Relaxed crystal structures

BaBrF (P4/nmm), relaxed in HSE06:
{"group": "P4/nmm", "origin": 2, "cell": {"a": 4.52, "c": 7.541}, "sites": [["Ba", "2c", 0.25, 0.25, 0.1902], ["Br", "2c", 0.25, 0.25, 0.6491], ["F", "2a", 0.75, 0.25, 0]]}

BaClF (P4/nmm), relaxed in HSE06:
{"group": "P4/nmm", "origin": 2, "cell": {"a": 4.41, "c": 7.28}, "sites": [["Ba", "2c", 0.25, 0.25, 0.2036], ["Cl", "2c", 0.25, 0.25, 0.6476], ["F", "2a", 0.75, 0.25, 0]]}

BaIF (P4/nmm), relaxed in HSE06:
{"group": "P4/nmm", "origin": 2, "cell": {"a": 4.629, "c": 8.321}, "sites": [["Ba", "2c", 0.25, 0.25, 0.1658], ["I", "2c", 0.25, 0.25, 0.6556], ["F", "2a", 0.75, 0.25, 0]]}

LiBaSb (P63/mmc), relaxed in HSE06:
{"group": "P6_3/mmc", "cell": {"a": 4.911, "c": 9.142}, "sites": [["Li", "2c", "1/3", "2/3", 0.25], ["Ba", "2a", 0, 0, 0], ["Sb", "2d", "1/3", "2/3", 0.75]]}
